Relaxed structures from a DFT study of interstitial H near the interface of HfO2/SiO2 on Si(001)

They can include metastable forms and reference structures, such as a clean host or a free molecule. Learned potentials proposed many of the starting structures, and made any amorphous part.

A periodic cell (H5Hf33O130Si122, charge -1), relaxed in r2SCAN:
290
Lattice="10.8885 0 0 0 10.8885 0 1.0762 -0.3654 37.9438" pbc="T T T"
O 2.862 2.737 0.104
O 8.325 8.117 0.16
Si 4.041 3.862 0.272
Si 9.468 9.274 0.251
Si 1.602 1.742 0.408
Si 2.01 7.056 0.369
Si 4.108 9.392 0.405
Si 7.208 6.979 0.484
Si 7.518 1.804 0.56
Si 9.188 3.584 0.591
Si 0.249 8.157 1.532
Si 2.834 0.059 1.601
Si 5.68 2.789 1.64
Si 8.493 0.026 1.703
Si 3.037 5.469 1.708
Si 5.641 8.203 1.73
Si 0.111 2.775 1.841
Si 8.316 5.393 1.782
Si 4.278 1.388 2.965
Si 9.79 6.802 2.987
Si 1.538 9.54 2.991
Si 7.041 9.58 3.036
Si 6.936 4.11 3.147
Si 1.571 4.166 3.062
Si 4.35 6.811 3.118
Si 9.795 1.302 3.184
Si 5.638 0.038 4.371
Si 2.936 2.746 4.372
Si 8.359 2.714 4.432
Si 0.223 5.5 4.428
Si 2.922 8.198 4.378
Si 8.41 8.174 4.362
Si 0.267 -0.041 4.489
Si 5.651 5.471 4.523
Si 1.616 1.382 5.792
Si 6.988 1.371 5.775
Si 4.259 4.088 5.799
Si 9.749 4.098 5.767
Si 7.062 6.841 5.795
Si 1.575 6.853 5.775
Si 9.742 9.507 5.79
Si 4.292 9.561 5.753
Si 8.37 0.007 7.111
Si 0.232 2.747 7.139
Si 5.637 2.727 7.136
Si 2.906 5.471 7.13
Si 8.402 5.455 7.15
Si 5.667 8.205 7.121
Si 2.97 0.036 7.166
Si 0.215 8.169 7.159
Si 9.73 1.371 8.476
Si 1.601 4.098 8.517
Si 7.007 4.086 8.479
Si 4.294 6.823 8.465
Si 9.749 6.815 8.528
Si 1.579 9.543 8.498
Si 7.036 9.551 8.498
Si 4.301 1.414 8.55
Si 11.085 0.007 9.84
Si 5.68 5.489 9.806
Si 5.691 0.026 9.853
Si 8.347 2.709 9.852
Si 3.064 2.89 9.923
Si 11.102 5.44 9.863
Si 2.952 8.182 9.854
Si 8.384 8.192 9.88
Si 1.612 1.428 11.043
Si 9.696 4.087 11.19
Si 1.554 6.834 11.208
Si 7 6.827 11.211
Si 4.355 9.544 11.195
Si 7.037 1.331 11.282
Si 9.723 9.558 11.266
Si 4.542 4.334 11.503
Si 2.964 0.093 12.394
Si 11.072 2.649 12.417
H 5.471 5.251 12.474
Si 8.343 5.452 12.565
Si 2.898 5.561 12.627
Si 5.67 8.178 12.624
Si 11.104 8.185 12.581
Si 8.34 -0.044 12.697
Si 5.724 2.665 12.69
Si 1.515 4.038 13.714
Si 1.678 9.609 13.751
Si 4.291 1.288 13.939
Si 9.796 1.331 13.925
Si 9.736 6.803 13.929
Si 7.034 4.105 14.028
Si 4.235 6.921 14.05
Si 6.994 9.479 14.151
Si 2.633 2.514 15.054
Si 10.941 5.175 15.087
Si 0.567 0.19 15.158
Si 8.745 2.979 15.198
Si 3.282 8.766 15.234
Si 5.848 5.753 15.286
Si 5.091 10.389 15.262
Si 8.231 7.837 15.444
O 1.577 1.393 15.624
O 9.863 4.082 15.738
O 7.049 6.76 15.767
H 0.849 5.818 16.159
O 3.061 3.334 16.403
O 8.194 2.186 16.532
O 11.194 10.261 16.571
H 5.377 -0.057 16.661
O 5.118 5.398 16.713
O 2.48 8.65 16.708
O 8.895 8.095 16.949
Si 1.272 9.367 17.533
Si 2.594 3.387 17.944
O 6.476 3.547 17.925
Si 7.864 2.719 18.013
O 10.025 5.92 18.003
O 1.069 3.979 18.088
Si 5.311 4.651 18.114
Si 9.774 7.513 18.183
O 11.206 8.261 18.239
O 9.221 3.475 18.537
O 2.682 1.905 18.569
O 3.825 4.214 18.64
Si 10.501 4.499 18.639
O 1.948 10.262 18.711
O 7.457 1.503 18.978
O 5.935 5.583 19.294
Si 2.062 0.771 19.515
O 8.994 7.746 19.63
O 0.565 1.302 19.893
O 6.668 10.077 19.99
O 10.729 4.755 20.218
Si 7.536 0.551 20.258
O 9.13 0.257 20.457
Si 6.375 5.192 20.8
O 2.925 0.597 20.873
Si 10.393 1.044 21.054
O 7.821 4.544 21.093
Si 9.19 7.995 21.219
Hf 5.994 8.8 21.304
O 5.277 4.158 21.44
O 6.367 6.663 21.514
O 10.352 8.962 21.601
O 7.076 1.216 21.652
O 3.246 5.766 21.666
Hf 9.717 4.475 21.812
O 10.027 2.424 21.907
O 4.141 8.24 21.895
O 9.321 6.587 22.082
O 7.847 8.568 22.054
O 2.837 3.153 22.171
Si 3.881 4.372 22.191
O 1.542 7.704 22.154
O 11.054 0.292 22.334
Si 3.005 7.191 22.372
O 5.394 10.277 22.574
Hf 3.136 1.042 22.778
O 11.284 4.821 23.147
Hf 0.686 9.243 23.124
Hf 7.575 6.634 23.324
O 2.581 9.964 23.29
Hf 6.571 0.854 23.531
O 4.894 1.96 23.579
O 1.586 1.821 23.74
O 6.461 5.009 23.823
O 3.834 4.605 23.851
Hf 10.429 1.549 23.952
O 8.402 1.986 24.01
O 8.852 4.871 23.955
O 3.336 7.211 24.049
O 5.873 7.615 24.044
Hf 4.434 9.196 24.119
Hf 1.838 3.835 24.172
Hf 10.421 6.04 24.728
O 11.453 7.837 24.661
O 10.626 10.61 24.731
O 8.718 7.457 24.784
O 6.214 10.15 24.891
Hf 7.498 3.612 25.011
Hf 5.033 5.927 24.984
O 3.711 0.341 25.061
O 10.991 3.078 25.259
O 6.572 1.676 25.544
O 1.37 5.487 25.466
Hf 4.533 2.203 25.714
O 2.71 3.018 25.9
O 5.581 4.015 25.934
Hf 2.149 7.323 26.007
O 3.708 8.777 26.027
O 6.691 6.278 26.326
O 3.751 6.027 26.507
O 8.596 9.775 26.52
O 9.781 6.002 26.605
Hf 6.813 -0.237 26.753
O 1.449 0.78 26.847
Hf 8.29 7.59 26.778
Hf 10.516 10.426 26.785
O 7.989 3.763 26.905
O 1.274 9.126 26.866
Hf 3.015 10.479 26.901
O 9.917 1.457 27.034
Hf 0.933 2.72 27.155
O 4.684 0.899 27.352
O 6.484 8.826 27.555
Hf 6.502 4.92 27.891
O 9.966 7.952 28.016
O 1.939 6.911 28.068
O 7.259 1.139 28.189
O 10.383 3.92 28.198
O 2.232 3.799 28.317
Hf 8.87 2.501 28.376
O 4.896 3.678 28.459
Hf 3.372 5.478 28.493
O 8.016 6.177 28.547
Hf 9.949 5.861 28.747
O 5.217 6.397 28.846
O 2.766 9.727 28.865
O 10.613 10.34 28.87
Hf 0.827 8.518 28.974
Hf 5.589 1.885 29.203
O 0.918 1.873 29.343
O 7.293 3.476 29.401
Hf 5.755 8.337 29.386
O 5.402 10.496 29.661
O 3.718 1.514 29.891
O 11.063 6.941 30.106
Hf 2.348 2.978 30.198
O 9.273 1.887 30.269
O 2.896 5.119 30.378
O 7.371 8.212 30.363
Hf 3.597 10.371 30.52
Hf 10.892 0.495 30.582
O 9.532 4.671 30.733
O 4.395 8.479 30.884
O 0.913 9.366 30.881
O 5.842 2.508 31.233
Hf 7.921 3.251 31.394
O 1.934 0.862 31.599
O 1.046 3.692 31.651
Si 7.704 8.407 31.933
Si 10.568 4.509 31.955
O 3.495 3.385 32.065
O 7.062 4.935 32.066
Hf 11.159 7.873 32.139
O 9.165 7.845 32.188
O 9.872 0.097 32.27
O 2.387 7.216 32.252
O 7.456 9.955 32.306
Si 4.823 2.601 32.509
Hf 2.506 5.188 32.462
O 7.799 1.708 32.615
O 11.228 5.819 32.616
O 6.494 7.594 32.749
O 3.196 9.84 32.693
Si 8.4 0.25 32.919
O 4.249 1.115 32.868
O 4.716 5.949 32.938
Si 2.734 0.479 32.99
Hf 4.046 7.957 32.958
O 9.746 3.598 33.055
Si 6.367 5.941 33.089
O 5.436 3.315 33.838
O 11.183 8.729 33.921
O 1.913 0.781 34.308
O 2.432 5.207 34.418
O 8.252 0.071 34.539
O 7.178 5.838 34.498
Si 9.971 3.444 34.722
O 3.404 7.624 34.807
O 11.498 2.887 35.049
O 8.772 2.516 35.238
O 9.246 7.472 35.221
O 3.477 2.543 35.304
O 9.628 4.921 35.266
Si 1.946 1.961 35.438
Si 5.104 2.8 35.372
Si 2.431 6.46 35.442
Si 10.741 8.147 35.357
O 6.187 1.568 35.509
Si 8.475 6.066 35.469
Si 7.801 1.246 35.558
O 11.808 6.984 35.708
O 5.436 3.813 36.602
O 10.802 9.231 36.589
O 1.858 1.275 36.898
O 2.858 5.897 36.901
O 7.856 6.001 36.964
O 8.156 0.789 37.051
H 5.83 9.596 37.134
H 10.74 3.631 37.197
O 4.105 7.89 37.86

A periodic cell (H5Hf33O130Si122, charge -1), relaxed in r2SCAN:
290
Lattice="10.8885 0 0 0 10.8885 0 1.0762 -0.3654 37.9438" pbc="T T T"
O 2.852 2.736 0.109
O 8.316 8.115 0.163
Si 4.032 3.861 0.277
Si 9.459 9.271 0.254
Si 1.593 1.739 0.41
Si 2.002 7.053 0.37
Si 4.1 9.39 0.407
Si 7.199 6.976 0.487
Si 7.51 1.801 0.56
Si 9.18 3.582 0.594
Si 0.239 8.152 1.533
Si 2.826 0.056 1.604
Si 5.672 2.785 1.637
Si 8.482 0.022 1.706
Si 3.026 5.468 1.712
Si 5.631 8.2 1.733
Si 0.102 2.771 1.844
Si 8.306 5.389 1.785
Si 4.271 1.387 2.966
Si 9.78 6.799 2.99
Si 1.526 9.537 2.99
Si 7.032 9.577 3.041
Si 6.922 4.106 3.147
Si 1.558 4.164 3.066
Si 4.34 6.809 3.122
Si 9.783 1.299 3.186
Si 5.628 0.037 4.376
Si 2.929 2.745 4.371
Si 8.343 2.71 4.431
Si 0.208 5.496 4.436
Si 2.908 8.196 4.38
Si 8.401 8.169 4.365
Si 5.642 5.468 4.526
Si 0.255 10.841 4.488
Si 1.609 1.377 5.782
Si 6.98 1.367 5.782
Si 4.247 4.088 5.802
Si 9.723 4.096 5.769
Si 7.054 6.835 5.798
Si 1.563 6.852 5.779
Si 9.732 9.503 5.793
Si 4.282 9.555 5.754
Si 8.366 0.004 7.116
Si 0.208 2.731 7.116
Si 5.637 2.738 7.138
Si 2.908 5.486 7.135
Si 5.655 8.197 7.119
Si 2.951 0.026 7.162
Si 8.379 5.445 7.166
Si 11.088 8.163 7.166
Si 4.314 1.389 8.53
Si 9.721 1.375 8.478
Si 1.545 4.123 8.475
Si 6.988 4.082 8.517
Si 4.296 6.83 8.49
Si 9.733 6.808 8.539
Si 1.564 9.536 8.503
Si 7.024 9.541 8.49
Si 11.053 -0.015 9.832
Si 2.925 2.795 9.825
Si 5.694 0.006 9.86
Si 8.338 2.705 9.866
Si 11.087 5.441 9.889
Si 5.632 5.452 9.868
Si 2.944 8.189 9.86
Si 8.355 8.176 9.885
Si 1.569 1.375 11.081
Si 9.674 4.083 11.208
Si 4.243 4.155 11.245
Si 1.568 6.833 11.22
Si 6.979 6.811 11.236
Si 4.343 9.55 11.207
Si 7.068 1.289 11.269
Si 9.711 9.529 11.273
H 6.782 3.855 11.369
Si 3.016 0.146 12.431
Si 11.068 2.662 12.43
Si 5.88 2.938 12.43
Si 2.929 5.536 12.611
Si 8.343 5.471 12.598
Si 5.677 8.194 12.632
Si 11.121 8.193 12.59
Si 8.343 -0.066 12.711
Si 1.528 4.039 13.726
Si 1.694 9.639 13.733
Si 9.789 1.334 13.928
Si 4.395 1.425 13.877
Si 9.739 6.832 13.944
Si 4.251 6.926 14.046
Si 7.038 4.152 14.081
Si 6.987 9.494 14.171
Si 2.669 2.505 15.044
Si 10.944 5.19 15.081
Si 0.58 0.205 15.159
Si 8.742 2.981 15.204
Si 3.292 8.795 15.215
Si 5.073 10.457 15.215
Si 5.853 5.785 15.323
Si 8.234 7.865 15.464
O 1.594 1.401 15.625
O 9.866 4.085 15.72
O 7.048 6.795 15.804
H 0.854 5.815 16.162
O 3.075 3.335 16.4
O 8.204 2.186 16.539
H 5.363 -0.039 16.629
O 11.207 10.267 16.568
O 5.1 5.437 16.736
O 2.496 8.663 16.691
O 8.906 8.119 16.964
Si 1.289 9.372 17.526
Si 2.598 3.388 17.936
O 6.48 3.569 17.899
Si 7.863 2.735 18.013
O 10.035 5.93 18
O 1.073 3.981 18.084
Si 5.307 4.661 18.119
Si 9.791 7.523 18.187
O 11.227 8.264 18.235
O 9.221 3.49 18.534
O 2.686 1.907 18.566
O 3.826 4.213 18.645
Si 10.507 4.508 18.636
O 1.963 10.264 18.709
O 7.446 1.533 18.993
O 5.937 5.581 19.305
Si 2.072 0.773 19.512
O 9.011 7.751 19.635
O 0.573 1.301 19.893
O 6.673 10.089 19.992
O 10.733 4.761 20.217
Si 7.539 0.564 20.26
O 9.134 0.27 20.449
Si 6.379 5.194 20.809
O 2.933 0.602 20.873
Si 10.398 1.05 21.053
O 7.826 4.549 21.102
Si 9.197 8 21.224
Hf 6 8.808 21.303
O 5.282 4.16 21.45
O 6.37 6.667 21.52
O 10.355 8.97 21.608
O 7.085 1.22 21.66
O 3.252 5.771 21.669
Hf 9.725 4.48 21.812
O 10.033 2.43 21.906
O 4.148 8.245 21.9
O 9.328 6.592 22.088
O 7.851 8.572 22.053
O 2.84 3.158 22.175
Si 3.884 4.376 22.195
O 1.548 7.71 22.155
O 11.057 0.297 22.335
Si 3.011 7.197 22.375
O 5.401 10.281 22.577
Hf 3.14 1.047 22.778
O 11.288 4.825 23.15
Hf 0.692 9.249 23.128
Hf 7.578 6.638 23.327
O 2.586 9.97 23.292
Hf 6.576 0.857 23.537
O 4.897 1.963 23.582
O 1.59 1.825 23.743
O 6.465 5.013 23.827
O 3.836 4.609 23.855
Hf 10.433 1.554 23.952
O 8.407 1.991 24.015
O 8.856 4.875 23.959
O 3.34 7.215 24.052
O 5.878 7.619 24.051
Hf 4.439 9.2 24.122
Hf 1.842 3.839 24.175
Hf 10.424 6.045 24.73
O 11.458 7.841 24.664
O 10.63 10.615 24.733
O 8.721 7.461 24.788
O 6.218 10.153 24.895
Hf 7.503 3.616 25.014
Hf 5.037 5.931 24.988
O 3.715 0.344 25.066
O 10.995 3.081 25.261
O 6.575 1.679 25.549
O 1.373 5.491 25.469
Hf 4.536 2.206 25.717
O 2.713 3.021 25.904
O 5.585 4.019 25.938
Hf 2.152 7.326 26.01
O 3.711 8.78 26.03
O 6.694 6.281 26.331
O 3.754 6.03 26.511
O 8.599 9.779 26.524
O 9.784 6.006 26.608
Hf 6.816 -0.234 26.757
O 1.452 0.783 26.85
Hf 8.293 7.593 26.781
Hf 10.519 10.43 26.787
O 7.992 3.766 26.909
O 1.277 9.129 26.869
Hf 3.018 10.482 26.904
O 9.92 1.461 27.037
Hf 0.934 2.722 27.157
O 4.687 0.902 27.356
O 6.486 8.829 27.558
Hf 6.504 4.922 27.894
O 9.968 7.954 28.02
O 1.941 6.913 28.072
O 7.261 1.142 28.193
O 10.385 3.922 28.201
O 2.233 3.801 28.32
Hf 8.872 2.504 28.379
O 4.898 3.681 28.462
Hf 3.374 5.479 28.495
O 8.019 6.179 28.55
Hf 9.95 5.863 28.749
O 5.218 6.399 28.849
O 2.768 9.729 28.869
O 10.614 10.342 28.872
Hf 0.828 8.52 28.977
Hf 5.591 1.887 29.205
O 0.918 1.875 29.346
O 7.293 3.477 29.405
Hf 5.755 8.339 29.388
O 5.404 10.499 29.665
O 3.719 1.517 29.895
O 11.064 6.943 30.11
Hf 2.348 2.979 30.201
O 9.274 1.889 30.272
O 2.897 5.121 30.38
O 7.371 8.212 30.365
Hf 3.599 10.374 30.523
Hf 10.892 0.497 30.584
O 9.53 4.674 30.736
O 4.396 8.482 30.888
O 0.912 9.369 30.884
O 5.841 2.511 31.236
Hf 7.921 3.253 31.396
O 1.934 0.864 31.602
O 1.045 3.694 31.652
Si 7.702 8.408 31.935
Si 10.567 4.511 31.956
O 3.493 3.387 32.068
O 7.061 4.937 32.068
Hf 11.157 7.875 32.141
O 9.164 7.845 32.191
O 9.871 0.099 32.273
O 2.386 7.219 32.254
O 7.455 9.956 32.306
Si 4.822 2.604 32.512
Hf 2.505 5.191 32.463
O 7.797 1.71 32.617
O 11.227 5.821 32.619
O 3.196 9.843 32.696
O 6.492 7.596 32.752
Si 8.398 0.252 32.919
O 4.249 1.118 32.872
O 4.714 5.95 32.939
Si 2.733 0.481 32.992
Hf 4.044 7.959 32.96
O 9.744 3.6 33.056
Si 6.364 5.942 33.09
O 5.432 3.318 33.843
O 11.179 8.73 33.924
O 1.91 0.782 34.31
O 2.429 5.208 34.419
O 8.248 0.072 34.54
O 7.174 5.839 34.501
Si 9.968 3.444 34.723
O 3.401 7.624 34.81
O 11.495 2.888 35.051
O 8.769 2.517 35.239
O 9.242 7.472 35.224
O 3.472 2.544 35.308
O 9.624 4.921 35.269
Si 1.942 1.962 35.44
Si 5.1 2.802 35.375
Si 2.428 6.461 35.443
Si 10.737 8.147 35.359
O 6.184 1.571 35.513
Si 8.471 6.066 35.471
Si 7.797 1.246 35.558
O 11.805 6.984 35.711
O 5.428 3.814 36.607
O 10.795 9.229 36.593
O 1.851 1.274 36.899
O 2.853 5.896 36.902
O 7.85 5.999 36.966
O 8.153 0.787 37.051
H 5.822 9.594 37.136
H 10.733 3.633 37.201
O 4.095 7.888 37.864

A periodic cell (H5Hf33O130Si122, charge +1), relaxed in r2SCAN:
290
Lattice="10.8885 0 0 0 10.8885 0 1.0762 -0.3654 37.9438" pbc="T T T"
O 2.847 2.745 0.147
O 8.316 8.127 0.2
Si 9.463 9.278 0.231
Si 4.031 3.865 0.255
Si 2.005 7.054 0.343
Si 1.585 1.744 0.393
Si 4.104 9.401 0.388
Si 7.51 1.809 0.536
Si 7.2 6.98 0.47
Si 9.182 3.593 0.577
Si 0.242 8.155 1.523
Si 2.825 0.062 1.595
Si 5.673 2.792 1.631
Si 8.484 0.033 1.692
Si 3.03 5.471 1.7
Si 5.632 8.21 1.723
Si 0.094 2.776 1.84
Si 8.309 5.394 1.782
Si 4.267 1.393 2.951
Si 1.561 4.169 3.042
Si 9.785 6.807 2.974
Si 1.523 9.542 2.975
Si 7.035 9.589 3.02
Si 6.918 4.116 3.136
Si 4.338 6.816 3.1
Si 9.774 1.306 3.175
Si 5.628 0.047 4.366
Si 2.922 2.748 4.363
Si 8.334 2.717 4.428
Si 0.216 5.499 4.421
Si 2.905 8.194 4.366
Si 8.399 8.18 4.355
Si 0.249 -0.041 4.479
Si 5.638 5.482 4.519
Si 9.732 4.097 5.741
Si 4.285 9.547 5.723
Si 1.601 1.378 5.772
Si 6.973 1.375 5.777
Si 4.248 4.09 5.783
Si 7.057 6.846 5.787
Si 1.567 6.85 5.768
Si 9.731 9.506 5.783
Si 2.956 0.011 7.133
Si 8.355 0.006 7.117
Si 5.623 2.749 7.146
Si 11.077 2.729 7.116
Si 2.907 5.476 7.133
Si 8.398 5.451 7.141
Si 5.663 8.217 7.12
Si 11.089 8.165 7.159
Si 4.283 1.383 8.501
Si 9.692 1.378 8.482
Si 1.517 4.131 8.468
Si 6.993 4.119 8.483
Si 9.728 6.822 8.524
Si 4.281 6.854 8.467
Si 1.559 9.548 8.482
Si 7.011 9.57 8.508
Si 11.042 -0.017 9.834
Si 2.867 2.755 9.789
Si 5.664 5.535 9.828
Si 2.942 8.207 9.85
Si 5.681 0.059 9.892
Si 8.312 2.721 9.877
Si 11.077 5.457 9.885
Si 8.357 8.186 9.883
H 5.495 2.913 10.213
Si 4.545 3.851 11.047
Si 1.556 1.356 11.09
Si 9.688 4.076 11.2
Si 1.636 6.782 11.193
Si 7.002 6.825 11.245
Si 4.366 9.53 11.199
Si 7.049 1.333 11.335
Si 9.737 9.502 11.266
Si 2.985 0.077 12.425
Si 11.065 2.643 12.448
Si 8.345 5.443 12.597
Si 3.023 5.474 12.576
Si 11.154 8.131 12.601
Si 5.692 8.183 12.648
Si 8.367 -0.083 12.721
Si 5.74 2.668 12.79
Si 1.577 4.024 13.68
Si 1.682 9.594 13.761
Si 9.801 1.303 13.939
Si 9.752 6.791 13.944
Si 4.287 1.278 13.993
Si 4.263 6.893 14.032
Si 7.042 4.119 14.093
Si 7.019 9.463 14.177
Si 2.625 2.509 15.101
Si 10.991 5.17 15.083
Si 0.566 0.171 15.196
Si 8.773 2.946 15.229
Si 5.858 5.769 15.35
Si 3.279 8.752 15.251
Si 5.117 10.365 15.296
Si 8.261 7.834 15.491
O 1.564 1.386 15.633
O 9.926 4.042 15.675
O 7.076 6.759 15.793
H 0.911 5.788 16.156
O 3.043 3.35 16.419
O 8.221 2.168 16.549
O 11.212 10.221 16.58
H 5.393 -0.099 16.698
O 5.088 5.438 16.74
O 2.492 8.624 16.707
O 8.937 8.104 16.961
Si 1.295 9.346 17.57
O 6.494 3.581 17.829
Si 7.862 2.732 18.032
Si 2.594 3.384 17.98
O 10.043 5.912 17.969
O 1.074 3.983 18.099
Si 5.321 4.655 18.134
Si 9.796 7.497 18.216
O 11.236 8.235 18.256
O 9.228 3.486 18.516
O 2.686 1.889 18.56
O 3.841 4.2 18.649
Si 10.507 4.507 18.667
O 1.986 10.259 18.704
O 7.404 1.547 18.999
O 5.963 5.569 19.298
Si 2.081 0.764 19.539
O 9.001 7.729 19.631
O 0.578 1.284 19.889
O 6.664 10.087 19.983
O 10.725 4.784 20.229
Si 7.528 0.56 20.265
O 9.131 0.285 20.403
Si 6.392 5.198 20.822
O 2.947 0.593 20.881
Si 10.389 1.048 21.049
O 7.835 4.538 21.083
Si 9.198 8.001 21.228
Hf 5.997 8.82 21.325
O 5.286 4.166 21.441
O 6.388 6.677 21.509
O 10.374 8.965 21.561
O 7.092 1.211 21.666
O 3.255 5.767 21.66
Hf 9.718 4.478 21.842
O 10.033 2.434 21.887
O 4.145 8.242 21.867
O 9.323 6.595 22.085
O 1.548 7.706 22.144
O 7.862 8.589 22.053
O 2.854 3.151 22.169
Si 3.889 4.376 22.196
O 11.027 0.289 22.333
Si 3.013 7.196 22.364
O 5.383 10.297 22.582
Hf 3.155 1.046 22.801
O 11.294 4.828 23.146
Hf 0.69 9.242 23.116
Hf 7.583 6.656 23.338
O 2.579 9.966 23.285
Hf 6.579 0.86 23.552
O 4.907 1.977 23.591
O 1.587 1.822 23.729
O 6.471 5.026 23.817
O 3.838 4.615 23.852
O 8.861 4.878 23.947
Hf 10.432 1.549 23.956
O 8.408 1.999 24.007
O 3.346 7.222 24.04
O 5.878 7.635 24.032
Hf 4.432 9.208 24.13
Hf 1.845 3.838 24.175
Hf 10.429 6.044 24.735
O 11.461 7.839 24.653
O 10.631 10.611 24.73
O 8.731 7.467 24.79
O 6.215 10.157 24.897
Hf 7.502 3.621 25.011
Hf 5.038 5.939 24.981
O 3.712 0.35 25.05
O 10.997 3.084 25.255
O 1.378 5.491 25.468
O 6.582 1.683 25.554
Hf 4.542 2.215 25.726
O 2.714 3.02 25.898
O 5.586 4.026 25.925
Hf 2.152 7.328 26.006
O 3.712 8.784 26.029
O 6.696 6.284 26.319
O 3.757 6.036 26.504
O 8.598 9.78 26.522
O 9.786 6.003 26.608
Hf 6.814 -0.238 26.762
O 1.449 0.786 26.845
Hf 8.293 7.598 26.784
Hf 10.516 10.432 26.784
O 7.992 3.768 26.905
O 1.274 9.129 26.863
Hf 3.013 10.486 26.899
O 9.918 1.464 27.028
Hf 0.931 2.725 27.152
O 4.685 0.897 27.351
O 6.493 8.82 27.556
Hf 6.503 4.925 27.887
O 9.968 7.952 28.018
O 1.937 6.911 28.066
O 7.261 1.139 28.195
O 10.384 3.922 28.202
O 2.234 3.798 28.316
Hf 8.869 2.504 28.373
O 4.898 3.671 28.443
Hf 3.371 5.48 28.485
O 8.017 6.18 28.546
Hf 9.949 5.863 28.745
O 5.216 6.394 28.845
O 2.764 9.727 28.858
O 10.613 10.342 28.868
Hf 0.829 8.521 28.969
Hf 5.59 1.887 29.198
O 0.916 1.875 29.345
O 7.289 3.478 29.4
Hf 5.759 8.333 29.384
O 5.399 10.487 29.653
O 3.721 1.513 29.897
O 11.062 6.947 30.112
Hf 2.348 2.976 30.194
O 9.268 1.889 30.271
O 2.898 5.122 30.376
O 7.374 8.211 30.366
Hf 3.595 10.368 30.512
Hf 10.89 0.498 30.577
O 9.527 4.672 30.739
O 4.395 8.476 30.886
O 0.919 9.371 30.878
O 5.845 2.505 31.234
Hf 7.919 3.251 31.385
O 1.935 0.868 31.602
O 1.048 3.698 31.649
Si 7.702 8.414 31.933
Si 10.569 4.513 31.953
O 3.494 3.389 32.065
O 7.064 4.934 32.073
Hf 11.155 7.875 32.121
O 9.163 7.854 32.203
O 9.873 0.097 32.272
O 2.385 7.221 32.254
O 7.45 9.962 32.307
Hf 2.505 5.194 32.446
Si 4.822 2.604 32.503
O 7.803 1.719 32.633
O 11.226 5.824 32.619
O 3.202 9.846 32.696
O 6.492 7.598 32.753
Si 8.4 0.254 32.911
O 4.248 1.127 32.892
O 4.714 5.951 32.94
Hf 4.048 7.962 32.944
Si 2.736 0.482 32.986
O 9.754 3.601 33.062
Si 6.364 5.946 33.083
O 5.431 3.322 33.838
O 11.194 8.723 33.92
O 1.914 0.784 34.31
O 2.422 5.203 34.415
O 8.255 0.071 34.539
O 7.173 5.842 34.502
Si 9.971 3.447 34.716
O 3.405 7.627 34.813
O 11.495 2.892 35.071
O 9.248 7.474 35.243
O 3.476 2.545 35.335
O 8.78 2.52 35.261
O 9.627 4.919 35.281
Si 10.748 8.142 35.343
Si 1.942 1.965 35.427
Si 5.102 2.801 35.357
Si 2.431 6.461 35.422
Si 7.801 1.25 35.541
O 6.187 1.577 35.521
Si 8.474 6.066 35.456
O 11.815 6.991 35.739
O 5.428 3.812 36.605
O 10.794 9.233 36.588
O 1.847 1.278 36.9
O 2.862 5.891 36.893
O 8.142 0.785 37.048
O 7.854 6.002 36.964
H 5.826 9.609 37.123
H 10.76 3.665 37.205
O 4.098 7.897 37.874
